Relaxed structures from a DFT study of Ge on Si's site at the Frank partial of interstitial type in Si (Fd-3m)

They can include metastable forms and reference structures, such as a clean host or a free molecule. Learned potentials proposed many of the starting structures, and made any amorphous part.

The defect in the dipole's cell (GeSi623), relaxed in r2SCAN:
624
Lattice="20.0514 -20.3168 -0.0005 20.2121 20.3168 -0.0013 0 0 15.3992" pbc="T T T"
Si 25.357 -12.391 0.02
Si 18.648 -9.756 0.018
Si 14.114 -9.166 0.003
Si 20.897 -9.008 0.039
Si 14.132 -6.773 0.042
Si 25.56 6.786 0.041
Si 18.796 9.021 0.039
Si 25.578 9.179 0.002
Si 21.045 9.771 0.017
Si 14.335 12.401 0.02
Si 25.372 -10.048 0.059
Si 27.655 -9.518 0.103
Si 27.651 -7.136 0.119
Si 20.92 -6.657 0.079
Si 29.915 -6.555 0.131
Si 23.199 -5.969 0.1
Si 16.366 -5.899 0.067
Si 23.242 -3.593 0.14
Si 16.38 -3.519 0.118
Si 11.798 -2.813 0.12
Si 18.658 -2.738 0.128
Si 21.034 2.75 0.128
Si 27.893 2.825 0.118
Si 23.312 3.531 0.117
Si 16.45 3.605 0.14
Si 23.326 5.912 0.066
Si 16.493 5.981 0.1
Si 9.776 6.563 0.132
Si 18.772 6.67 0.078
Si 12.04 7.146 0.119
Si 12.036 9.528 0.103
Si 14.32 10.058 0.059
Si 29.932 -4.158 0.177
Si 25.528 -2.884 0.167
Si 18.708 -0.366 0.192
Si 20.983 0.378 0.192
Si 14.164 2.896 0.167
Si 9.757 4.166 0.177
Si 25.516 -0.462 0.279
Si 14.173 0.474 0.279
Si 11.914 -0.295 0.424
Si 27.776 0.306 0.425
Si 8.302 -1.339 1.472
Si 31.389 1.351 1.47
Si 6.015 -1.136 1.597
Si 33.675 1.147 1.606
Si 35.845 -1.945 1.738
Si 33.735 -1.115 1.653
Si 5.956 1.125 1.655
Si 3.847 1.956 1.738
Si 37.822 1.981 1.735
Si 22.091 18.349 1.732
Si 19.944 19.159 1.749
Si 19.755 -19.147 1.752
Si 17.563 -15.994 1.836
Si 6.386 -4.769 1.84
Si 8.504 -3.636 1.839
Si 31.188 3.648 1.836
Si 33.305 4.785 1.84
Si 22.131 16.007 1.835
Si 24.119 -16.06 1.869
Si 19.757 -15.202 1.854
Si 26.442 -13.25 1.944
Si 13.078 -13.206 1.868
Si 19.754 -12.871 1.897
Si 15.263 -12.231 1.887
Si 21.989 -12.143 1.919
Si 15.271 -9.874 1.925
Si 10.807 -9.576 1.89
Si 17.5 -9.018 1.946
Si 10.854 -7.197 1.887
Si 33.329 -4.732 1.898
Si 35.624 -4.245 1.868
Si 6.363 4.741 1.898
Si 28.838 7.211 1.886
Si 22.193 9.031 1.945
Si 28.885 9.59 1.89
Si 24.421 9.888 1.924
Si 17.704 12.155 1.919
Si 24.43 12.245 1.886
Si 19.939 12.884 1.896
Si 26.613 13.222 1.865
Si 13.25 13.26 1.945
Si 19.936 15.215 1.853
Si 28.739 -10.437 2.031
Si 22.009 -9.808 1.961
Si 24.284 -9.18 1.986
Si 30.998 -7.489 2.041
Si 24.306 -6.817 2.021
Si 17.516 -6.656 1.988
Si 26.585 -6.199 2.047
Si 12.975 -6.033 1.97
Si 19.779 -5.881 2.007
Si 12.965 -3.595 2.035
Si 19.811 -3.518 2.049
Si 15.226 -2.736 2.05
Si 24.466 2.749 2.049
Si 19.881 3.53 2.049
Si 26.726 3.608 2.033
Si 19.913 5.894 2.007
Si 26.717 6.046 1.969
Si 13.106 6.21 2.047
Si 22.176 6.669 1.987
Si 15.386 6.828 2.021
Si 8.694 7.5 2.042
Si 15.408 9.192 1.986
Si 17.683 9.82 1.961
Si 10.953 10.448 2.031
Si 26.622 -3.791 2.083
Si 28.9 -3.147 2.136
Si 22.098 -2.787 2.068
Si 22.122 -0.41 2.124
Si 17.568 0.422 2.124
Si 17.593 2.799 2.067
Si 10.791 3.158 2.136
Si 13.069 3.802 2.083
Si 15.302 -0.34 2.177
Si 24.388 0.352 2.177
Si 28.813 -0.708 2.424
Si 10.878 0.719 2.424
Si 8.828 -0.07 3.335
Si 30.864 0.081 3.334
Si 5.038 -1.927 3.545
Si 34.655 1.939 3.548
Si 32.536 -1.585 3.574
Si 2.884 -1.159 3.647
Si 36.81 1.171 3.645
Si 7.156 1.596 3.575
Si 20.766 -18.342 3.681
Si 36.845 -1.143 3.661
Si 2.85 1.154 3.664
Si 18.931 18.355 3.678
Si 20.833 -16 3.774
Si 23.05 -15.261 3.797
Si 16.466 -15.228 3.766
Si 16.43 -12.906 3.808
Si 23.079 -12.948 3.841
Si 18.643 -12.098 3.826
Si 11.953 -10.233 3.817
Si 9.706 -6.542 3.802
Si 5.182 -4.217 3.756
Si 9.727 -4.151 3.787
Si 32.246 -3.871 3.819
Si 7.446 3.882 3.819
Si 29.965 4.164 3.785
Si 34.51 4.23 3.754
Si 29.986 6.556 3.8
Si 32.12 7.72 3.795
Si 27.738 10.248 3.815
Si 21.05 12.111 3.825
Si 27.783 12.612 3.795
Si 23.262 12.919 3.807
Si 16.614 12.96 3.841
Si 23.226 15.241 3.765
Si 16.643 15.273 3.796
Si 18.86 16.012 3.774
Si 25.358 -12.39 3.87
Si 25.372 -10.047 3.908
Si 18.647 -9.758 3.868
Si 14.114 -9.165 3.853
Si 20.896 -9.009 3.889
Si 14.132 -6.773 3.892
Si 20.92 -6.658 3.929
Si 23.199 -5.969 3.95
Si 16.366 -5.899 3.917
Si 23.326 5.912 3.916
Si 16.493 5.981 3.95
Si 18.772 6.67 3.928
Si 25.56 6.786 3.891
Si 18.796 9.021 3.889
Si 25.578 9.179 3.852
Si 21.045 9.771 3.867
Si 14.32 10.058 3.909
Si 14.335 12.401 3.87
Si 27.656 -9.517 3.952
Si 27.652 -7.135 3.969
Si 29.916 -6.553 3.981
Si 29.934 -4.155 4.026
Si 23.242 -3.593 3.99
Si 16.38 -3.519 3.968
Si 25.528 -2.884 4.017
Si 11.798 -2.813 3.969
Si 18.658 -2.738 3.978
Si 18.708 -0.366 4.042
Si 20.983 0.378 4.042
Si 21.034 2.75 3.978
Si 27.894 2.825 3.968
Si 14.163 2.896 4.017
Si 23.312 3.531 3.967
Si 16.45 3.605 3.99
Si 9.758 4.166 4.026
Si 9.776 6.564 3.982
Si 12.04 7.146 3.969
Si 12.036 9.528 3.953
Si 25.518 -0.462 4.129
Si 14.173 0.474 4.129
Si 11.914 -0.295 4.274
Si 27.778 0.307 4.274
Si 8.302 -1.34 5.323
Si 31.39 1.352 5.321
Si 6.015 -1.136 5.447
Si 33.677 1.147 5.448
Si 33.736 -1.114 5.505
Si 5.958 1.125 5.505
Si 19.75 -19.147 5.599
Si 35.846 -1.944 5.587
Si 3.849 1.956 5.589
Si 37.816 1.98 5.58
Si 22.09 18.349 5.581
Si 19.943 19.159 5.598
Si 24.12 -16.06 5.719
Si 17.562 -15.995 5.685
Si 19.757 -15.203 5.703
Si 13.079 -13.208 5.716
Si 19.754 -12.871 5.747
Si 15.262 -12.232 5.737
Si 10.806 -9.575 5.74
Si 10.854 -7.196 5.737
Si 6.386 -4.769 5.69
Si 33.329 -4.73 5.747
Si 35.624 -4.244 5.718
Si 8.504 -3.636 5.689
Si 31.188 3.648 5.687
Si 6.363 4.741 5.748
Si 33.306 4.783 5.687
Si 28.837 7.21 5.735
Si 28.885 9.59 5.739
Si 24.43 12.245 5.736
Si 19.938 12.884 5.746
Si 26.613 13.222 5.715
Si 19.936 15.215 5.703
Si 22.131 16.007 5.684
Si 26.442 -13.25 5.794
Si 21.988 -12.143 5.769
Si 15.271 -9.874 5.775
Si 22.009 -9.808 5.811
Si 24.284 -9.18 5.835
Si 17.499 -9.018 5.796
Si 17.516 -6.656 5.838
Si 12.975 -6.032 5.82
Si 26.716 6.046 5.819
Si 22.175 6.669 5.837
Si 22.193 9.031 5.795
Si 15.408 9.192 5.835
Si 17.683 9.82 5.81
Si 24.421 9.888 5.774
Si 17.704 12.155 5.768
Si 13.25 13.261 5.794
Si 28.739 -10.437 5.881
Si 30.998 -7.489 5.891
Si 24.306 -6.817 5.871
Si 26.586 -6.199 5.897
Si 19.779 -5.881 5.857
Si 26.622 -3.791 5.932
Si 12.965 -3.595 5.885
Si 19.811 -3.518 5.899
Si 22.098 -2.787 5.917
Si 15.226 -2.736 5.899
Si 24.466 2.749 5.899
Si 17.593 2.799 5.917
Si 19.881 3.53 5.898
Si 26.726 3.608 5.883
Si 13.069 3.802 5.933
Si 19.913 5.894 5.856
Si 13.106 6.21 5.897
Si 15.386 6.828 5.871
Si 8.694 7.5 5.891
Si 10.953 10.448 5.881
Si 28.9 -3.146 5.985
Si 22.123 -0.41 5.974
Si 15.302 -0.34 6.027
Si 17.568 0.422 5.974
Si 24.389 0.353 6.026
Si 10.791 3.158 5.986
Si 28.814 -0.708 6.274
Si 10.878 0.72 6.274
Si 8.828 -0.07 7.185
Si 30.864 0.081 7.184
Si 5.038 -1.927 7.395
Si 32.536 -1.585 7.425
Si 7.157 1.596 7.426
Si 34.655 1.94 7.391
Si 20.765 -18.342 7.527
Si 2.883 -1.159 7.497
Si 36.845 -1.142 7.511
Si 2.85 1.155 7.512
Si 36.81 1.171 7.494
Si 18.931 18.355 7.528
Si 20.834 -16 7.623
Si 23.05 -15.261 7.646
Si 16.466 -15.228 7.615
Si 5.182 -4.217 7.606
Si 9.727 -4.151 7.637
Si 29.965 4.165 7.635
Si 34.51 4.23 7.602
Si 32.12 7.721 7.643
Si 27.783 12.612 7.644
Si 23.226 15.241 7.615
Si 16.643 15.274 7.646
Si 18.86 16.012 7.623
Si 16.43 -12.906 7.657
Si 23.079 -12.948 7.691
Si 25.358 -12.39 7.72
Si 18.643 -12.098 7.675
Si 11.953 -10.232 7.666
Si 18.648 -9.758 7.717
Si 14.114 -9.165 7.702
Si 20.896 -9.009 7.739
Si 14.132 -6.773 7.742
Si 9.706 -6.542 7.652
Si 32.246 -3.871 7.668
Si 7.446 3.882 7.669
Si 29.986 6.556 7.65
Si 25.56 6.786 7.741
Si 18.796 9.021 7.738
Si 25.578 9.179 7.701
Si 21.045 9.771 7.717
Si 27.738 10.248 7.665
Si 21.05 12.111 7.675
Si 14.335 12.401 7.72
Si 23.262 12.919 7.657
Si 16.614 12.96 7.69
Si 25.372 -10.047 7.758
Si 27.656 -9.517 7.802
Si 27.652 -7.135 7.818
Si 20.92 -6.658 7.778
Si 29.916 -6.553 7.831
Si 23.199 -5.969 7.799
Si 16.366 -5.899 7.766
Si 23.242 -3.593 7.839
Si 16.38 -3.519 7.817
Si 11.798 -2.813 7.819
Si 18.658 -2.738 7.828
Si 21.034 2.75 7.827
Si 27.894 2.825 7.818
Si 23.312 3.531 7.817
Si 16.45 3.605 7.839
Si 23.326 5.912 7.766
Si 16.493 5.981 7.799
Si 9.776 6.564 7.831
Si 18.772 6.67 7.778
Si 12.04 7.146 7.819
Si 12.036 9.528 7.802
Si 14.32 10.058 7.758
Si 29.934 -4.156 7.875
Si 25.528 -2.884 7.867
Si 18.708 -0.366 7.891
Si 20.983 0.378 7.891
Si 14.163 2.896 7.867
Si 9.758 4.166 7.876
Si 25.517 -0.462 7.978
Si 14.173 0.474 7.979
Si 11.913 -0.295 8.124
Si 27.777 0.306 8.124
Si 8.302 -1.34 9.172
Si 31.388 1.352 9.172
Si 6.014 -1.136 9.297
Si 33.676 1.148 9.29
Si 19.754 -19.147 9.447
Si 35.845 -1.944 9.436
Si 33.735 -1.113 9.355
Si 5.956 1.125 9.355
Si 3.847 1.956 9.438
Si 37.821 1.981 9.426
Si 22.09 18.349 9.431
Si 19.943 19.159 9.448
Si 17.563 -15.994 9.533
Si 6.386 -4.769 9.54
Si 8.503 -3.636 9.539
Si 31.188 3.649 9.537
Si 33.305 4.786 9.534
Si 22.131 16.007 9.534
Si 24.119 -16.06 9.569
Si 19.757 -15.202 9.553
Si 26.442 -13.25 9.644
Si 13.078 -13.206 9.564
Si 19.754 -12.871 9.596
Si 15.263 -12.231 9.586
Si 21.989 -12.143 9.619
Si 15.271 -9.874 9.624
Si 10.807 -9.576 9.591
Si 17.5 -9.018 9.646
Si 10.854 -7.197 9.587
Si 33.329 -4.731 9.596
Si 35.624 -4.245 9.568
Si 6.363 4.741 9.597
Si 28.838 7.211 9.585
Si 22.193 9.031 9.645
Si 28.885 9.59 9.589
Si 24.421 9.888 9.623
Si 17.704 12.155 9.618
Si 24.43 12.245 9.586
Si 19.938 12.884 9.596
Si 26.613 13.222 9.565
Si 13.25 13.26 9.644
Si 19.936 15.215 9.553
Si 28.739 -10.437 9.73
Si 22.009 -9.808 9.66
Si 24.284 -9.181 9.685
Si 30.998 -7.489 9.74
Si 24.305 -6.817 9.721
Si 17.516 -6.656 9.687
Si 26.585 -6.2 9.747
Si 12.975 -6.033 9.67
Si 19.779 -5.881 9.707
Si 12.965 -3.595 9.734
Si 19.811 -3.518 9.749
Si 15.226 -2.736 9.749
Si 24.466 2.748 9.748
Si 19.881 3.53 9.748
Si 26.726 3.608 9.733
Si 19.913 5.894 9.706
Si 26.717 6.046 9.669
Si 13.106 6.21 9.747
Si 22.175 6.669 9.687
Si 15.386 6.828 9.721
Si 8.694 7.5 9.741
Si 15.408 9.192 9.685
Si 17.683 9.82 9.66
Si 10.953 10.448 9.731
Si 26.621 -3.792 9.782
Si 28.899 -3.148 9.835
Si 22.098 -2.787 9.767
Si 22.123 -0.41 9.824
Si 17.568 0.422 9.824
Si 17.593 2.799 9.767
Si 10.791 3.158 9.836
Si 13.069 3.802 9.782
Si 15.302 -0.34 9.876
Si 24.389 0.352 9.876
Si 28.812 -0.71 10.122
Si 10.877 0.72 10.124
Si 8.828 -0.069 11.035
Si 30.859 0.079 11.033
Si 5.037 -1.927 11.244
Si 34.673 1.958 11.213
Si 32.531 -1.59 11.27
Si 2.883 -1.159 11.347
Si 36.817 1.172 11.339
Si 7.156 1.596 11.275
Si 20.762 -18.342 11.379
Si 36.843 -1.141 11.36
Si 2.848 1.155 11.363
Si 34.513 4.24 11.447
Si 18.929 18.355 11.378
Si 20.832 -16 11.474
Si 23.049 -15.262 11.496
Si 16.469 -15.223 11.464
Si 16.432 -12.903 11.507
Si 23.078 -12.948 11.541
Si 18.644 -12.096 11.525
Si 11.954 -10.235 11.516
Si 9.706 -6.542 11.502
Si 5.182 -4.217 11.455
Si 9.727 -4.152 11.487
Si 32.243 -3.875 11.516
Si 7.446 3.882 11.519
Si 29.963 4.167 11.484
Si 29.986 6.557 11.5
Si 32.122 7.718 11.494
Si 27.738 10.247 11.515
Si 21.05 12.111 11.525
Si 27.783 12.612 11.494
Si 23.262 12.919 11.507
Si 16.614 12.959 11.54
Si 23.226 15.241 11.465
Si 16.644 15.272 11.495
Si 18.86 16.012 11.473
Si 25.357 -12.391 11.57
Si 25.371 -10.048 11.608
Si 18.648 -9.756 11.567
Si 14.114 -9.166 11.552
Si 20.896 -9.008 11.588
Si 14.132 -6.773 11.592
Si 20.92 -6.657 11.628
Si 23.199 -5.969 11.649
Si 16.366 -5.899 11.616
Si 23.326 5.912 11.615
Si 16.493 5.981 11.649
Si 18.772 6.67 11.628
Si 25.56 6.786 11.59
Si 18.796 9.021 11.588
Si 25.578 9.179 11.551
Si 21.045 9.771 11.567
Si 14.32 10.058 11.608
Si 14.335 12.401 11.569
Si 27.656 -9.518 11.652
Si 27.651 -7.136 11.668
Si 29.915 -6.554 11.681
Si 29.932 -4.158 11.725
Si 23.242 -3.593 11.689
Si 16.38 -3.519 11.667
Si 25.528 -2.885 11.716
Si 11.798 -2.813 11.669
Si 18.658 -2.738 11.678
Si 18.708 -0.366 11.741
Si 20.983 0.378 11.741
Si 21.034 2.75 11.677
Si 27.893 2.824 11.667
Si 14.163 2.896 11.717
Si 23.312 3.531 11.666
Si 16.45 3.605 11.689
Si 9.758 4.166 11.726
Si 9.776 6.564 11.681
Si 12.04 7.146 11.669
Si 12.036 9.528 11.652
Si 25.518 -0.463 11.828
Si 14.173 0.474 11.829
Si 11.913 -0.295 11.974
Si 27.777 0.305 11.973
Si 8.302 -1.34 13.022
Si 31.359 1.35 13.024
Si 6.014 -1.136 13.147
Ge 33.69 1.156 13.148
Si 33.729 -1.143 13.202
Si 5.956 1.125 13.205
Si 19.749 -19.146 13.299
Si 35.846 -1.948 13.286
Si 3.846 1.957 13.288
Si 37.814 1.982 13.28
Si 22.089 18.35 13.281
Si 19.942 19.159 13.298
Si 24.119 -16.06 13.418
Si 17.561 -15.993 13.384
Si 19.756 -15.202 13.403
Si 13.08 -13.213 13.415
Si 19.754 -12.871 13.446
Si 15.263 -12.232 13.436
Si 10.807 -9.576 13.44
Si 10.854 -7.197 13.437
Si 6.385 -4.769 13.39
Si 33.329 -4.731 13.446
Si 35.626 -4.248 13.418
Si 8.503 -3.636 13.389
Si 31.183 3.648 13.385
Si 6.363 4.741 13.447
Si 33.306 4.776 13.386
Si 28.838 7.21 13.435
Si 28.885 9.589 13.439
Si 24.43 12.245 13.435
Si 19.938 12.884 13.446
Si 26.613 13.222 13.415
Si 19.936 15.215 13.402
Si 22.13 16.008 13.384
Si 26.442 -13.25 13.494
Si 21.988 -12.143 13.469
Si 15.271 -9.875 13.474
Si 22.009 -9.808 13.51
Si 24.284 -9.181 13.535
Si 17.5 -9.018 13.496
Si 17.516 -6.656 13.537
Si 12.975 -6.033 13.52
Si 26.717 6.045 13.518
Si 22.175 6.669 13.536
Si 22.193 9.031 13.495
Si 15.408 9.192 13.535
Si 17.683 9.82 13.51
Si 24.421 9.888 13.473
Si 17.704 12.155 13.468
Si 13.25 13.26 13.494
Si 28.739 -10.438 13.58
Si 30.998 -7.49 13.59
Si 24.305 -6.818 13.571
Si 26.585 -6.2 13.597
Si 19.779 -5.881 13.556
Si 26.62 -3.793 13.632
Si 12.965 -3.596 13.584
Si 19.811 -3.518 13.598
Si 22.098 -2.787 13.617
Si 15.226 -2.736 13.599
Si 24.466 2.748 13.598
Si 17.593 2.799 13.617
Si 19.881 3.53 13.598
Si 26.726 3.608 13.583
Si 13.069 3.802 13.632
Si 19.913 5.894 13.556
Si 13.106 6.21 13.597
Si 15.386 6.829 13.571
Si 8.693 7.499 13.591
Si 10.953 10.448 13.581
Si 28.898 -3.15 13.685
Si 22.123 -0.41 13.674
Si 15.302 -0.34 13.726
Si 17.568 0.422 13.674
Si 24.389 0.352 13.725
Si 10.791 3.158 13.685
Si 28.808 -0.712 13.975
Si 10.877 0.719 13.974
Si 8.828 -0.069 14.884
Si 30.857 0.075 14.885
Si 5.038 -1.927 15.094
Si 32.531 -1.591 15.125
Si 7.156 1.596 15.125
Si 34.674 1.953 15.126
Si 20.762 -18.342 15.228
Si 2.883 -1.159 15.196
Si 36.844 -1.143 15.211
Si 2.848 1.155 15.212
Si 36.82 1.171 15.199
Si 18.93 18.355 15.228
Si 20.832 -16 15.323
Si 23.049 -15.262 15.346
Si 16.469 -15.223 15.316
Si 5.182 -4.216 15.305
Si 9.727 -4.152 15.337
Si 29.964 4.166 15.334
Si 34.512 4.24 15.307
Si 32.122 7.718 15.343
Si 27.783 12.612 15.344
Si 23.226 15.241 15.314
Si 16.644 15.272 15.346
Si 18.86 16.012 15.323
Si 16.432 -12.903 15.358
Si 23.078 -12.948 15.391
Si 18.644 -12.096 15.375
Si 11.954 -10.234 15.366
Si 9.706 -6.542 15.352
Si 32.244 -3.876 15.37
Si 7.445 3.882 15.369
Si 29.986 6.557 15.35
Si 27.738 10.247 15.365
Si 21.05 12.111 15.375
Si 23.262 12.919 15.356
Si 16.614 12.959 15.391
